Relaxed structures from a DFT study of the reaction O-Zr(NEtMe)3* + H2O → O-Zr(NEtMe)2(OH)* + HNEtMe (co-reactant's ligand exchange; following O-H* + Zr(NEtMe)4 → O-Zr(NEtMe)3* + HNEtMe; the grafted Zr is bonded to one O and one OH of the surface) on amorphous InGaZnO4 with 6.9 OH per nm²

They can include metastable forms and reference structures, such as a clean host or a free molecule. Learned potentials proposed many of the starting structures, and made any amorphous part.

A slab (C9Ga12H39In12N3O56Zn12Zr), relaxed in r2SCAN+rVV10 with the first 49 atoms held:
144
Lattice="10.829 0 0 0.3179 10.7511 0 0 0 30" pbc="T T F"
H 6.159 1.301 6.038
H 9.985 6.903 6
O 6.706 1.677 6.732
H 1.832 8.44 6.737
O 10.09 6.826 6.95
O 8.868 9.608 7.05
H 6.772 5.285 7.134
O 2.513 8.651 7.381
H 3.297 10.146 7.561
Zn 3.717 7.121 7.902
Zn 6.086 3.032 8.03
O 6.423 4.947 7.963
O 2.601 5.678 8.016
In 7.698 0.346 8.124
Zn 0.766 6.134 8.088
Ga 9.493 8.29 8.071
O 3.888 10.652 8.162
O 5.386 7.717 8.442
O 4.489 2.702 9.114
O 0.259 7.92 9.051
O 1.716 3.176 9.243
Zn 1.709 9.127 9.236
Ga 4.83 9.322 9.173
O 7.258 2.042 9.269
In 2.622 1.39 9.402
H 9.552 5.044 9.396
O 10.501 5.272 9.447
O 8.415 7.617 9.45
O 6.345 10.305 9.376
In 3.377 4.463 9.578
In 6.727 6.307 9.645
O 9.246 10.39 9.787
O 0.994 0.127 9.881
O 3.435 8.628 10.243
In 5.629 1.426 10.6
O 8.09 4.944 10.619
O 4.987 5.459 10.582
Ga 10.218 0.599 10.681
O 9.913 2.411 10.734
Zn 8.079 2.971 10.749
In 10.23 7.105 10.838
In 7.68 9.351 10.783
In 0.573 3.853 10.89
O 3.678 0.929 11.12
O 2.184 5.177 11.183
Zn 4.381 7.154 11.381
O 6.286 7.765 11.385
O 6.467 2.804 11.964
Zn 2.419 8.978 11.968
O 0.572 8.483 11.898
O 6.605 0.082 11.971
O 1.534 2.38 12.14
O 10.414 5.555 12.222
Zn 5.676 4.552 12.275
Ga 8.686 4.991 12.431
O 8.777 8.326 12.423
O 9.98 0.345 12.52
Ga 2.878 1.187 12.863
O 3.278 7.296 12.902
Ga 7.132 7.578 13.081
Ga 10.287 9.342 13.082
O 8.942 3.34 13.197
O 7.183 5.735 13.224
In 2.258 5.411 13.257
O 3.025 10.116 13.316
In 10.76 2.173 13.49
In 6.488 1.161 13.65
O 4.315 4.669 13.731
O 4.426 1.675 13.865
O 5.97 8.519 14.12
Zn 4.056 8.609 14.176
O 1.659 1.374 14.484
O 0.999 4.08 14.552
Ga 4.761 3.223 14.797
O 10.782 9.618 14.83
O 6.618 2.874 14.946
Ga 8.404 3.337 14.994
H 6.603 5.639 15.025
H 4.331 5.736 14.987
O 1.523 6.485 15.005
H 1.712 7.425 15.206
Zn 1.829 10.369 15.25
O 7.577 10.704 15.215
O 9.655 2.016 15.381
O 8.39 7.879 15.408
Ga 6.94 9.025 15.629
Zn 9.097 0.255 15.746
O 9.16 4.837 15.676
O 2.835 8.784 15.715
Ga 0.196 5.323 15.811
O 4.094 6.29 15.789
H 3.115 6.367 15.776
O 6.616 5.66 15.998
In 1.678 2.611 16.128
Zn 10.223 8.42 16.246
O 3.695 3.288 16.307
Ga 8.398 6.353 16.52
H 3.254 8.716 16.583
O 10.311 6.682 16.91
O 5.989 8.425 17.028
O 1.439 0.737 17.056
H 4.069 3.848 17.087
O 0.859 4.19 17.248
H 6.585 3.431 17.271
O 9.982 10.056 17.359
H 0.624 0.54 17.54
Zr 5.407 6.585 17.539
H 1.803 7.31 17.795
H 0.21 4.055 17.945
H 5.379 2.379 17.989
C 5.95 3.304 18.148
H 9.371 9.974 18.095
H 2.567 5.769 18.151
N 5.098 4.48 18.335
N 7.652 6.53 18.349
H 7.803 8.604 18.398
H 8.138 4.475 18.488
C 2.458 6.794 18.52
N 3.769 7.428 18.543
H 2.85 9.352 18.549
H 4.612 9.337 18.75
H 6.587 3.128 19.026
H 2.491 3.621 19.045
C 8.062 7.765 19.046
C 3.694 8.807 19.007
C 8.157 5.372 19.107
H 9.153 7.753 19.192
H 3.647 2.332 19.411
H 9.195 5.548 19.421
C 4.437 4.359 19.642
C 3.311 3.328 19.705
H 0.769 6.215 19.714
C 1.706 6.76 19.848
H 4.043 5.334 19.931
H 7.557 5.163 19.997
H 3.554 8.872 20.094
H 1.454 7.766 20.187
H 6.271 7.955 20.253
H 5.193 4.098 20.402
C 7.358 7.957 20.382
H 2.286 6.272 20.634
H 2.912 3.257 20.721
H 7.637 8.917 20.823
H 7.617 7.177 21.099

A slab (C9Ga12H39In12N3O56Zn12Zr), relaxed in r2SCAN+rVV10 with the first 49 atoms held:
144
Lattice="10.829 0 0 0.3179 10.7511 0 0 0 30" pbc="T T F"
H 6.159 1.301 6.038
H 9.985 6.903 6
O 6.706 1.677 6.732
H 1.832 8.44 6.737
O 10.09 6.826 6.95
O 8.868 9.608 7.05
H 6.772 5.285 7.134
O 2.513 8.651 7.381
H 3.297 10.146 7.561
Zn 3.717 7.121 7.902
Zn 6.086 3.032 8.03
O 6.423 4.947 7.963
O 2.601 5.678 8.016
In 7.698 0.346 8.124
Zn 0.766 6.134 8.088
Ga 9.493 8.29 8.071
O 3.888 10.652 8.162
O 5.386 7.717 8.442
O 4.489 2.702 9.114
O 0.259 7.92 9.051
O 1.716 3.176 9.243
Zn 1.709 9.127 9.236
Ga 4.83 9.322 9.173
O 7.258 2.042 9.269
In 2.622 1.39 9.402
H 9.552 5.044 9.396
O 10.501 5.272 9.447
O 8.415 7.617 9.45
O 6.345 10.305 9.376
In 3.377 4.463 9.578
In 6.727 6.307 9.645
O 9.246 10.39 9.787
O 0.994 0.127 9.881
O 3.435 8.628 10.243
In 5.629 1.426 10.6
O 8.09 4.944 10.619
O 4.987 5.459 10.582
Ga 10.218 0.599 10.681
O 9.913 2.411 10.734
Zn 8.079 2.971 10.749
In 10.23 7.105 10.838
In 7.68 9.351 10.783
In 0.573 3.853 10.89
O 3.678 0.929 11.12
O 2.184 5.177 11.183
Zn 4.381 7.154 11.381
O 6.286 7.765 11.385
O 6.467 2.804 11.964
Zn 2.419 8.978 11.968
O 0.572 8.488 11.894
O 6.603 0.079 11.976
O 1.537 2.376 12.126
O 10.404 5.562 12.223
Zn 5.663 4.542 12.303
Ga 8.682 4.986 12.43
O 8.772 8.327 12.429
O 9.975 0.352 12.522
Ga 2.884 1.185 12.86
O 3.283 7.293 12.908
Ga 7.129 7.563 13.068
Ga 10.284 9.35 13.069
O 8.935 3.336 13.198
O 7.188 5.727 13.245
In 2.306 5.385 13.268
O 3.05 10.103 13.315
In 10.772 2.191 13.496
In 6.503 1.216 13.627
O 4.442 1.679 13.828
O 4.337 4.672 13.767
O 5.983 8.471 14.16
Zn 4.067 8.611 14.168
O 1.655 1.353 14.455
O 0.996 4.067 14.506
O 10.803 9.615 14.815
Ga 4.701 3.19 14.863
O 6.61 2.897 14.97
Ga 8.4 3.33 14.995
H 6.607 5.606 15.082
H 4.392 5.701 15.078
O 1.648 6.411 15.096
Zn 1.847 10.36 15.238
O 7.618 10.731 15.172
H 1.794 7.365 15.272
O 9.658 2.023 15.383
O 8.435 7.896 15.426
Ga 7.005 9.065 15.59
Zn 9.142 0.253 15.718
O 9.181 4.82 15.691
O 2.851 8.77 15.726
Ga 0.242 5.27 15.807
O 4.165 6.248 15.891
H 3.179 6.312 15.863
In 1.802 2.592 16.105
O 6.661 5.695 16.052
Zn 10.286 8.416 16.228
O 3.703 3.264 16.344
Ga 8.477 6.361 16.503
H 3.241 8.712 16.609
O 10.373 6.672 16.882
O 1.429 0.717 17.029
O 6.076 8.541 17.059
O 0.827 4.105 17.252
O 9.986 10.043 17.347
H 6.483 3.314 17.351
H 0.593 0.546 17.483
Zr 5.54 6.728 17.519
H 4.329 4.259 17.749
H 10.884 3.835 17.76
H 2.266 5.991 18.003
H 9.344 9.957 18.055
H 5.304 2.318 18.187
H 1.756 7.665 18.197
H 4.022 10.069 18.189
C 5.914 3.221 18.274
H 8.116 4.443 18.358
N 7.733 6.521 18.37
N 5.07 4.422 18.46
N 3.83 7.28 18.539
C 2.439 6.897 18.587
H 7.822 8.582 18.624
C 8.244 5.299 19.019
H 9.342 7.736 19.001
H 6.593 3.115 19.119
C 8.248 7.697 19.105
H 2.532 9.692 19.057
C 3.62 9.71 19.138
H 2.556 3.48 19.205
H 9.316 5.406 19.234
C 4.187 8.338 19.477
H 5.285 8.43 19.508
H 2.115 6.681 19.619
H 3.746 2.307 19.781
C 4.424 4.386 19.794
C 3.353 3.313 19.934
H 3.883 10.439 19.909
H 7.725 5.078 19.956
H 3.987 5.367 19.978
H 5.216 4.24 20.535
H 3.89 8.04 20.497
C 7.892 7.706 20.587
H 6.826 7.52 20.745
H 2.91 3.352 20.932
H 8.129 8.679 21.021
H 8.45 6.954 21.146

A slab (C9Ga12H39In12N3O56Zn12Zr), relaxed in r2SCAN+rVV10 with the first 49 atoms held:
144
Lattice="10.829 0 0 0.3179 10.7511 0 0 0 30" pbc="T T F"
H 6.159 1.301 6.038
H 9.985 6.903 6
O 6.706 1.677 6.732
H 1.832 8.44 6.737
O 10.09 6.826 6.95
O 8.868 9.608 7.05
H 6.772 5.285 7.134
O 2.513 8.651 7.381
H 3.297 10.146 7.561
Zn 3.717 7.121 7.902
Zn 6.086 3.032 8.03
O 6.423 4.947 7.963
O 2.601 5.678 8.016
In 7.698 0.346 8.124
Zn 0.766 6.134 8.088
Ga 9.493 8.29 8.071
O 3.888 10.652 8.162
O 5.386 7.717 8.442
O 4.489 2.702 9.114
O 0.259 7.92 9.051
O 1.716 3.176 9.243
Zn 1.709 9.127 9.236
Ga 4.83 9.322 9.173
O 7.258 2.042 9.269
In 2.622 1.39 9.402
H 9.552 5.044 9.396
O 10.501 5.272 9.447
O 8.415 7.617 9.45
O 6.345 10.305 9.376
In 3.377 4.463 9.578
In 6.727 6.307 9.645
O 9.246 10.39 9.787
O 0.994 0.127 9.881
O 3.435 8.628 10.243
In 5.629 1.426 10.6
O 8.09 4.944 10.619
O 4.987 5.459 10.582
Ga 10.218 0.599 10.681
O 9.913 2.411 10.734
Zn 8.079 2.971 10.749
In 10.23 7.105 10.838
In 7.68 9.351 10.783
In 0.573 3.853 10.89
O 3.678 0.929 11.12
O 2.184 5.177 11.183
Zn 4.381 7.154 11.381
O 6.286 7.765 11.385
O 6.467 2.804 11.964
Zn 2.419 8.978 11.968
O 0.571 8.491 11.891
O 6.603 0.08 11.976
O 1.535 2.374 12.125
O 10.403 5.562 12.223
Zn 5.665 4.543 12.303
Ga 8.682 4.986 12.431
O 8.771 8.326 12.432
O 9.971 0.354 12.52
Ga 2.883 1.185 12.86
O 3.283 7.293 12.907
Ga 7.127 7.561 13.065
Ga 10.284 9.353 13.068
O 8.932 3.341 13.209
O 7.19 5.728 13.25
In 2.308 5.381 13.267
O 3.053 10.102 13.316
In 10.769 2.192 13.497
In 6.504 1.216 13.629
O 4.441 1.677 13.829
O 4.339 4.67 13.762
O 5.989 8.467 14.162
Zn 4.071 8.607 14.169
O 1.651 1.349 14.454
O 0.989 4.062 14.496
O 10.806 9.618 14.811
Ga 4.7 3.19 14.863
O 6.607 2.897 14.978
Ga 8.398 3.333 15.008
H 6.624 5.611 15.112
H 4.404 5.697 15.065
O 1.662 6.397 15.097
Zn 1.856 10.354 15.234
O 7.617 10.728 15.172
H 1.803 7.352 15.272
O 9.657 2.023 15.388
O 8.438 7.9 15.465
Ga 7.004 9.062 15.597
Zn 9.139 0.253 15.72
O 9.176 4.815 15.725
O 2.856 8.763 15.725
Ga 0.243 5.259 15.798
H 3.189 6.303 15.849
O 4.176 6.246 15.878
In 1.799 2.581 16.108
O 6.673 5.704 16.081
Zn 10.294 8.418 16.22
O 3.692 3.273 16.336
Ga 8.492 6.367 16.548
H 3.248 8.707 16.608
O 10.395 6.671 16.869
O 1.451 0.7 17.034
O 6.05 8.552 17.055
O 0.816 4.091 17.248
O 10.001 10.045 17.344
H 6.413 3.268 17.396
H 0.614 0.523 17.483
Zr 5.524 6.738 17.52
H 10.858 3.81 17.726
H 4.29 4.287 17.759
H 2.158 6.123 17.911
H 9.379 9.967 18.072
H 5.195 2.317 18.226
H 1.747 7.808 18.228
C 5.83 3.201 18.314
H 4.161 10.047 18.292
N 7.716 6.547 18.395
N 5.022 4.429 18.482
H 7.888 4.454 18.464
N 3.794 7.285 18.508
C 2.387 6.976 18.552
H 7.853 8.608 18.62
H 10.237 7.582 18.953
C 8.114 5.314 19.089
H 6.496 3.079 19.168
H 2.465 3.563 19.191
C 8.081 7.723 19.218
H 2.668 9.744 19.185
C 3.756 9.685 19.238
H 9.19 5.302 19.296
C 4.222 8.257 19.502
H 5.328 8.269 19.543
H 2.064 6.707 19.572
C 9.514 7.776 19.746
H 3.613 2.355 19.783
C 4.35 4.414 19.804
C 3.247 3.372 19.93
H 7.583 5.196 20.042
H 3.935 5.407 19.976
H 4.09 10.357 20.033
H 7.402 7.761 20.085
H 9.708 8.766 20.166
H 9.68 7.053 20.545
H 3.906 7.927 20.506
H 5.125 4.249 20.56
H 2.793 3.424 20.922

A slab (C9Ga12H39In12N3O56Zn12Zr), relaxed in r2SCAN+rVV10 with the first 49 atoms held:
144
Lattice="10.829 0 0 0.3179 10.7511 0 0 0 30" pbc="T T F"
H 6.159 1.301 6.038
H 9.985 6.903 6
O 6.706 1.677 6.732
H 1.832 8.44 6.737
O 10.09 6.826 6.95
O 8.868 9.608 7.05
H 6.772 5.285 7.134
O 2.513 8.651 7.381
H 3.297 10.146 7.561
Zn 3.717 7.121 7.902
Zn 6.086 3.032 8.03
O 6.423 4.947 7.963
O 2.601 5.678 8.016
In 7.698 0.346 8.124
Zn 0.766 6.134 8.088
Ga 9.493 8.29 8.071
O 3.888 10.652 8.162
O 5.386 7.717 8.442
O 4.489 2.702 9.114
O 0.259 7.92 9.051
O 1.716 3.176 9.243
Zn 1.709 9.127 9.236
Ga 4.83 9.322 9.173
O 7.258 2.042 9.269
In 2.622 1.39 9.402
H 9.552 5.044 9.396
O 10.501 5.272 9.447
O 8.415 7.617 9.45
O 6.345 10.305 9.376
In 3.377 4.463 9.578
In 6.727 6.307 9.645
O 9.246 10.39 9.787
O 0.994 0.127 9.881
O 3.435 8.628 10.243
In 5.629 1.426 10.6
O 8.09 4.944 10.619
O 4.987 5.459 10.582
Ga 10.218 0.599 10.681
O 9.913 2.411 10.734
Zn 8.079 2.971 10.749
In 10.23 7.105 10.838
In 7.68 9.351 10.783
In 0.573 3.853 10.89
O 3.678 0.929 11.12
O 2.184 5.177 11.183
Zn 4.381 7.154 11.381
O 6.286 7.765 11.385
O 6.467 2.804 11.964
Zn 2.419 8.978 11.968
O 0.566 8.509 11.876
O 6.586 0.074 11.969
O 1.54 2.365 12.125
O 10.388 5.535 12.208
Zn 5.649 4.562 12.314
Ga 8.668 4.972 12.439
O 9.961 0.345 12.521
O 8.771 8.317 12.459
Ga 2.9 1.188 12.864
O 3.313 7.309 12.903
Ga 7.121 7.538 13.054
Ga 10.291 9.341 13.091
O 8.897 3.314 13.231
O 7.17 5.715 13.22
In 2.304 5.415 13.28
O 3.083 10.093 13.326
In 10.749 2.183 13.455
In 6.574 1.283 13.585
O 4.26 4.6 13.722
O 4.475 1.644 13.833
Zn 4.14 8.597 14.137
O 6.05 8.435 14.23
O 1.625 1.31 14.447
O 0.943 4.039 14.531
Ga 4.72 3.201 14.798
O 1.32 6.536 14.799
O 10.855 9.614 14.821
O 7.502 0.042 15
O 6.598 2.927 15.034
Ga 8.399 3.368 15.048
H 1.838 7.267 15.204
Zn 1.943 10.265 15.17
O 9.744 2.113 15.438
Ga 7.086 9.221 15.558
Zn 9.284 0.299 15.724
O 9.051 4.951 15.656
H 6.077 6.264 15.666
O 8.455 8.017 15.704
O 2.913 8.617 15.677
Ga 0.162 5.322 15.761
In 1.546 2.56 16.076
O 3.674 2.998 16.327
Zn 10.357 8.424 16.275
H 3.311 8.437 16.542
O 6.451 6.28 16.555
Ga 8.442 6.409 16.679
H 4.021 2.202 16.83
O 10.404 6.673 16.93
O 1.535 0.642 17.032
O 6.069 9.295 17.071
O 0.665 4.083 17.208
H 2.752 5.746 17.185
H 4.736 0.034 17.414
H 4.426 5.263 17.359
O 10.135 10.112 17.362
H 0.731 0.368 17.504
H 3.248 0.501 17.613
O 4.18 0.791 17.693
C 3.596 5.727 17.896
H 1.121 4.478 17.957
H 9.49 10.109 18.075
N 3.966 7.09 18.244
Zr 5.944 7.723 18.216
H 1.962 7.775 18.2
H 6.833 4.71 18.355
N 7.913 6.514 18.609
H 7.159 10.733 18.636
H 3.093 3.812 18.783
C 2.863 7.839 18.831
H 3.132 8.893 18.94
C 3.244 4.848 19.096
C 7.521 5.165 19.07
H 9.288 8.02 19.051
H 8.397 4.509 19.163
H 9.894 6.408 19.303
C 9.01 7.04 19.452
H 2.346 5.194 19.618
H 8.332 9.973 19.746
C 7.448 10.617 19.681
H 4.061 4.849 19.823
H 2.58 7.473 19.826
H 7.03 5.197 20.05
H 7.405 0.848 20.071
N 5.875 8.71 20.053
C 6.321 10.019 20.508
H 5.472 10.72 20.523
H 4.804 7.056 20.813
C 8.709 7.164 20.936
H 7.834 7.79 21.107
C 5.182 8.031 21.135
H 8.542 6.193 21.404
H 9.565 7.621 21.436
H 4.32 8.614 21.492
H 6.669 9.937 21.551
H 5.838 7.864 22.004

A slab (C6Ga12H30In12N2O56Zn12Zr), relaxed in r2SCAN+rVV10 with the first 49 atoms held:
131
Lattice="10.829 0 0 0.3179 10.7511 0 0 0 30" pbc="T T F"
H 6.159 1.301 6.038
H 9.985 6.903 6
O 6.706 1.677 6.732
H 1.832 8.44 6.737
O 10.09 6.826 6.95
O 8.868 9.608 7.05
H 6.772 5.285 7.134
O 2.513 8.651 7.381
H 3.297 10.146 7.561
Zn 3.717 7.121 7.902
Zn 6.086 3.032 8.03
O 6.423 4.947 7.963
O 2.601 5.678 8.016
In 7.698 0.346 8.124
Zn 0.766 6.134 8.088
Ga 9.493 8.29 8.071
O 3.888 10.652 8.162
O 5.386 7.717 8.442
O 4.489 2.702 9.114
O 0.259 7.92 9.051
O 1.716 3.176 9.243
Zn 1.709 9.127 9.236
Ga 4.83 9.322 9.173
O 7.258 2.042 9.269
In 2.622 1.39 9.402
H 9.552 5.044 9.396
O 10.501 5.272 9.447
O 8.415 7.617 9.45
O 6.345 10.305 9.376
In 3.377 4.463 9.578
In 6.727 6.307 9.645
O 9.246 10.39 9.787
O 0.994 0.127 9.881
O 3.435 8.628 10.243
In 5.629 1.426 10.6
O 8.09 4.944 10.619
O 4.987 5.459 10.582
Ga 10.218 0.599 10.681
O 9.913 2.411 10.734
Zn 8.079 2.971 10.749
In 10.23 7.105 10.838
In 7.68 9.351 10.783
In 0.573 3.853 10.89
O 3.678 0.929 11.12
O 2.184 5.177 11.183
Zn 4.381 7.154 11.381
O 6.286 7.765 11.385
O 6.467 2.804 11.964
Zn 2.419 8.978 11.968
O 0.565 8.494 11.894
O 6.593 0.076 11.979
O 1.532 2.366 12.125
O 10.399 5.556 12.219
Zn 5.672 4.552 12.26
Ga 8.68 4.986 12.434
O 9.975 0.343 12.524
O 8.763 8.327 12.457
Ga 2.886 1.198 12.863
O 3.293 7.318 12.906
Ga 7.112 7.558 13.062
Ga 10.284 9.343 13.088
O 8.923 3.326 13.194
O 7.182 5.729 13.223
In 2.338 5.405 13.29
O 3.031 10.116 13.315
In 10.758 2.187 13.48
In 6.502 1.21 13.632
O 4.298 4.605 13.64
O 4.431 1.653 13.888
Zn 4.077 8.632 14.147
O 5.988 8.478 14.157
O 1.645 1.35 14.461
O 0.978 4.056 14.541
Ga 4.747 3.246 14.774
O 10.784 9.589 14.844
O 6.606 2.9 14.985
Ga 8.398 3.333 14.997
O 1.561 6.453 15.018
H 6.382 5.67 15.106
Zn 1.841 10.323 15.194
O 7.612 10.744 15.182
H 1.829 7.351 15.287
O 9.667 2.026 15.385
O 9.148 4.849 15.647
Ga 6.926 9.11 15.629
Zn 9.138 0.255 15.74
O 8.352 7.953 15.656
Ga 0.212 5.314 15.798
O 2.925 8.771 15.754
In 1.672 2.58 16.105
O 6.544 5.781 16.054
O 3.691 3.291 16.297
H 3.04 6.165 16.339
Zn 10.228 8.419 16.304
H 3.692 4.256 16.596
Ga 8.393 6.303 16.556
H 3.401 8.988 16.565
O 3.836 5.841 16.784
O 10.318 6.656 16.915
O 1.472 0.694 17.022
O 5.773 8.722 17.001
O 0.949 4.212 17.209
O 10.003 10.082 17.384
H 0.667 0.491 17.518
Zr 5.406 6.902 17.53
H 0.543 4.25 18.077
H 6.855 4.312 18.149
H 9.377 10.041 18.11
N 7.511 6.31 18.329
C 7.371 4.95 18.873
H 1.936 6.44 18.854
H 8.086 8.232 18.867
H 8.336 4.479 19.091
H 10.123 6.746 19.181
C 8.023 7.248 19.346
H 3.93 5.085 19.418
N 4.567 7.073 19.41
H 6.788 4.97 19.802
H 5.294 8.998 19.811
C 2.242 6.312 19.895
C 3.739 6.014 19.968
C 9.371 6.886 19.959
H 7.27 7.335 20.14
H 1.664 5.492 20.329
C 4.677 8.228 20.28
H 1.985 7.22 20.444
H 3.701 8.683 20.492
H 9.306 5.98 20.564
H 9.7 7.691 20.62
H 4.03 5.82 21.014
H 5.133 7.969 21.249

A slab (C6Ga12H30In12N2O56Zn12Zr), relaxed in r2SCAN+rVV10 with the first 49 atoms held:
131
Lattice="10.829 0 0 0.3179 10.7511 0 0 0 30" pbc="T T F"
H 6.159 1.301 6.038
H 9.985 6.903 6
O 6.706 1.677 6.732
H 1.832 8.44 6.737
O 10.09 6.826 6.95
O 8.868 9.608 7.05
H 6.772 5.285 7.134
O 2.513 8.651 7.381
H 3.297 10.146 7.561
Zn 3.717 7.121 7.902
Zn 6.086 3.032 8.03
O 6.423 4.947 7.963
O 2.601 5.678 8.016
In 7.698 0.346 8.124
Zn 0.766 6.134 8.088
Ga 9.493 8.29 8.071
O 3.888 10.652 8.162
O 5.386 7.717 8.442
O 4.489 2.702 9.114
O 0.259 7.92 9.051
O 1.716 3.176 9.243
Zn 1.709 9.127 9.236
Ga 4.83 9.322 9.173
O 7.258 2.042 9.269
In 2.622 1.39 9.402
H 9.552 5.044 9.396
O 10.501 5.272 9.447
O 8.415 7.617 9.45
O 6.345 10.305 9.376
In 3.377 4.463 9.578
In 6.727 6.307 9.645
O 9.246 10.39 9.787
O 0.994 0.127 9.881
O 3.435 8.628 10.243
In 5.629 1.426 10.6
O 8.09 4.944 10.619
O 4.987 5.459 10.582
Ga 10.218 0.599 10.681
O 9.913 2.411 10.734
Zn 8.079 2.971 10.749
In 10.23 7.105 10.838
In 7.68 9.351 10.783
In 0.573 3.853 10.89
O 3.678 0.929 11.12
O 2.184 5.177 11.183
Zn 4.381 7.154 11.381
O 6.286 7.765 11.385
O 6.467 2.804 11.964
Zn 2.419 8.978 11.968
O 0.568 8.491 11.892
O 6.592 0.073 11.982
O 1.536 2.365 12.119
O 10.401 5.561 12.221
Zn 5.672 4.549 12.256
Ga 8.682 4.988 12.435
O 9.974 0.341 12.523
O 8.764 8.328 12.459
Ga 2.888 1.196 12.862
O 3.289 7.313 12.906
Ga 7.111 7.565 13.059
Ga 10.289 9.341 13.086
O 8.923 3.322 13.178
O 7.18 5.735 13.216
In 2.336 5.398 13.291
O 3.04 10.113 13.313
In 10.762 2.185 13.474
In 6.5 1.188 13.647
O 4.301 4.608 13.646
O 4.435 1.654 13.888
Zn 4.084 8.629 14.143
O 5.996 8.477 14.17
O 1.649 1.348 14.455
O 0.968 4.048 14.527
Ga 4.764 3.246 14.769
O 10.793 9.577 14.838
O 6.617 2.889 14.988
Ga 8.407 3.329 14.982
H 6.413 5.746 15.025
O 1.658 6.392 15.1
Zn 1.849 10.322 15.202
O 7.593 10.721 15.211
H 1.88 7.315 15.333
O 9.664 2.016 15.368
O 9.163 4.857 15.601
Zn 9.131 0.247 15.735
O 8.364 7.952 15.711
O 2.936 8.764 15.75
Ga 6.918 9.078 15.667
Ga 0.224 5.291 15.82
O 6.531 5.831 15.983
In 1.695 2.582 16.096
O 3.719 3.285 16.302
H 3.1 6.104 16.304
Zn 10.245 8.417 16.313
H 3.728 4.244 16.628
Ga 8.413 6.276 16.558
H 3.418 8.963 16.562
O 3.778 5.795 16.932
O 10.333 6.646 16.922
O 1.512 0.694 17.009
O 5.77 8.639 17.036
O 0.842 4.127 17.256
O 10.057 10.105 17.365
H 0.708 0.501 17.513
H 6.821 4.087 17.63
Zr 5.435 6.812 17.567
H 1.407 4.587 17.887
H 9.442 10.07 18.102
N 7.504 5.99 18.295
C 7.326 4.534 18.489
H 8.291 4.028 18.621
H 9.271 8.15 18.767
H 7.566 8.584 19.05
H 2.153 6.247 19.225
H 6.727 4.345 19.388
H 4.281 4.929 19.441
C 8.416 8.009 19.429
C 8.092 6.534 19.528
N 4.752 6.962 19.511
H 9.011 5.981 19.766
H 5.313 8.931 19.934
C 4.084 5.801 20.079
C 2.569 5.968 20.197
H 7.382 6.355 20.346
C 4.877 8.067 20.438
H 8.685 8.405 20.41
H 2.101 5.04 20.535
H 3.904 8.384 20.836
H 2.303 6.751 20.908
H 4.511 5.555 21.065
H 5.515 7.816 21.301

A slab (C6Ga12H30In12N2O56Zn12Zr), relaxed in r2SCAN+rVV10 with the first 49 atoms held:
131
Lattice="10.829 0 0 0.3179 10.7511 0 0 0 30" pbc="T T F"
H 6.159 1.301 6.038
H 9.985 6.903 6
O 6.706 1.677 6.732
H 1.832 8.44 6.737
O 10.09 6.826 6.95
O 8.868 9.608 7.05
H 6.772 5.285 7.134
O 2.513 8.651 7.381
H 3.297 10.146 7.561
Zn 3.717 7.121 7.902
Zn 6.086 3.032 8.03
O 6.423 4.947 7.963
O 2.601 5.678 8.016
In 7.698 0.346 8.124
Zn 0.766 6.134 8.088
Ga 9.493 8.29 8.071
O 3.888 10.652 8.162
O 5.386 7.717 8.442
O 4.489 2.702 9.114
O 0.259 7.92 9.051
O 1.716 3.176 9.243
Zn 1.709 9.127 9.236
Ga 4.83 9.322 9.173
O 7.258 2.042 9.269
In 2.622 1.39 9.402
H 9.552 5.044 9.396
O 10.501 5.272 9.447
O 8.415 7.617 9.45
O 6.345 10.305 9.376
In 3.377 4.463 9.578
In 6.727 6.307 9.645
O 9.246 10.39 9.787
O 0.994 0.127 9.881
O 3.435 8.628 10.243
In 5.629 1.426 10.6
O 8.09 4.944 10.619
O 4.987 5.459 10.582
Ga 10.218 0.599 10.681
O 9.913 2.411 10.734
Zn 8.079 2.971 10.749
In 10.23 7.105 10.838
In 7.68 9.351 10.783
In 0.573 3.853 10.89
O 3.678 0.929 11.12
O 2.184 5.177 11.183
Zn 4.381 7.154 11.381
O 6.286 7.765 11.385
O 6.467 2.804 11.964
Zn 2.419 8.978 11.968
O 0.568 8.493 11.888
O 6.593 0.075 11.98
O 1.533 2.366 12.124
O 10.4 5.558 12.221
Zn 5.67 4.549 12.258
Ga 8.682 4.987 12.433
O 9.975 0.34 12.524
O 8.766 8.326 12.457
Ga 2.886 1.196 12.863
O 3.291 7.315 12.906
Ga 7.113 7.562 13.056
Ga 10.29 9.339 13.085
O 8.923 3.325 13.186
O 7.181 5.734 13.216
In 2.334 5.403 13.295
O 3.043 10.111 13.314
In 10.759 2.185 13.477
In 6.496 1.198 13.642
O 4.298 4.61 13.643
O 4.43 1.657 13.888
Zn 4.087 8.623 14.145
O 6 8.482 14.161
O 1.64 1.339 14.455
O 0.979 4.051 14.545
Ga 4.751 3.251 14.772
O 10.794 9.569 14.839
O 6.608 2.897 14.989
Ga 8.4 3.329 14.988
H 6.406 5.756 15.036
O 1.582 6.435 15.052
Zn 1.852 10.311 15.194
O 7.603 10.731 15.196
H 1.861 7.331 15.321
O 9.662 2.016 15.374
O 9.149 4.851 15.628
Zn 9.138 0.24 15.727
O 8.364 7.961 15.717
Ga 6.922 9.093 15.653
Ga 0.215 5.306 15.815
O 2.939 8.758 15.753
O 6.532 5.854 15.992
In 1.679 2.566 16.101
O 3.698 3.275 16.298
Zn 10.245 8.409 16.316
H 3.029 6.123 16.446
H 3.701 4.225 16.637
Ga 8.395 6.283 16.569
H 3.429 8.975 16.557
O 3.818 5.805 16.909
O 10.31 6.639 16.945
O 1.498 0.681 17.021
O 5.76 8.688 17.014
O 0.94 4.184 17.215
O 10.068 10.107 17.364
H 0.678 0.469 17.49
Zr 5.418 6.864 17.561
H 6.752 4.144 17.661
H 0.504 4.194 18.069
H 9.454 10.063 18.101
N 7.471 6.036 18.314
C 7.222 4.597 18.536
H 8.155 4.054 18.74
H 9.385 8.088 18.809
H 7.695 8.641 18.95
H 6.567 4.454 19.405
C 8.478 8.034 19.413
C 8.045 6.589 19.55
N 4.718 7.119 19.49
H 3.951 5.169 19.585
H 3.113 9.357 19.614
H 5.571 8.997 19.742
H 8.913 5.985 19.849
C 4.03 6.065 20.207
H 7.294 6.49 20.344
C 4.894 8.327 20.282
H 8.7 8.457 20.394
H 3.005 6.345 20.482
C 3.595 9.082 20.555
H 4.556 5.789 21.135
H 2.892 8.488 21.14
H 3.8 9.998 21.113
H 5.384 8.086 21.241
